Relaxed point defects in Fe2Mn11Co25 (P-1)

Each is one defect in a periodic cell, named by the atoms that it adds and removes. Nearby atoms may have rearranged, and its site needn't be the most stable one. Unless it was free, the lattice is the bulk crystal's, which may come from another functional.

One interstitial H atom (Co50Fe4HMn22, net moment 176.9 μB), relaxed in r2SCAN with the lattice free:
77
Lattice="-1.5844 -2.616 -9.4209 -4.7758 -7.8233 4.7061 -10.3234 -0.0111 0.0064" pbc="T T T"
Mn -5.569 -2.896 -8.695
Co -11.442 -4.615 -8.055
Co -9.529 -3.149 -7.909
Co -5.169 -4.87 -7.291
Co -3.168 -3.438 -7.217
Co -11.509 -1.974 -7.063
Mn -11.097 -6.659 -6.704
Co -9.089 -5.162 -6.563
Co -7.114 -3.712 -6.444
Co -5.133 -2.216 -6.364
Fe -13.07 -5.372 -5.952
Mn -4.782 -6.929 -5.931
Mn -11.083 -3.976 -5.683
Co -9.081 -2.546 -5.562
Co -10.651 -8.695 -5.366
Co -8.719 -7.225 -5.239
Co -6.842 -5.704 -5.083
Mn -4.802 -4.228 -4.923
Co -2.781 -2.741 -4.868
Mn -11.112 -1.321 -4.705
Co -14.687 -9.013 -4.56
H -3.585 -5.555 -4.589
Mn -12.674 -7.52 -4.51
Co -10.626 -6.054 -4.345
Co -8.749 -4.534 -4.19
Co -6.819 -3.061 -4.062
Mn -4.776 -1.59 -3.981
Co -8.388 -9.214 -3.864
Mn -6.388 -7.785 -3.745
Fe -4.397 -6.415 -3.482
Mn -12.675 -4.82 -3.486
Co -10.671 -3.318 -3.332
Co -8.739 -1.843 -3.197
Co -12.337 -9.541 -3.064
Co -10.357 -8.045 -2.985
Co -8.381 -6.597 -2.866
Mn -6.371 -5.1 -2.725
Co -4.384 -3.563 -2.567
Co -2.381 -2.141 -2.493
Co -14.3 -8.327 -2.207
Co -12.301 -6.887 -2.138
Mn -10.321 -5.354 -1.986
Co -8.305 -3.854 -1.85
Co -6.325 -2.403 -1.731
Co -4.341 -0.905 -1.651
Co -7.941 -8.608 -1.518
Co -6.028 -7.145 -1.374
Mn -4.02 -5.64 -1.221
Fe -12.352 -4.094 -1.148
Mn -10.296 -2.671 -0.969
Co -8.293 -1.231 -0.86
Mn -11.9 -8.861 -0.732
Co -9.857 -7.392 -0.653
Co -7.93 -5.919 -0.524
Co -6.053 -4.394 -0.373
Mn -4.009 -2.928 -0.202
Co -1.991 -1.438 -0.162
Co -13.894 -7.702 0.156
Mn -11.876 -6.213 0.197
Co -9.832 -4.747 0.365
Co -7.955 -3.223 0.516
Co -6.029 -1.748 0.646
Co -7.592 -7.91 0.854
Mn -5.589 -6.471 0.96
Fe -3.532 -5.047 1.142
Mn -11.865 -3.503 1.211
Co -11.544 -8.235 1.645
Co -9.561 -6.736 1.725
Co -7.578 -5.287 1.842
Mn -5.563 -3.787 1.978
Co -15.492 -8.487 2.353
Co -13.503 -6.997 2.489
Co -11.502 -5.574 2.563
Co -7.145 -7.297 3.191
Co -5.211 -5.822 3.324
Mn -11.11 -7.549 3.975
Mn -15.095 -7.831 4.705
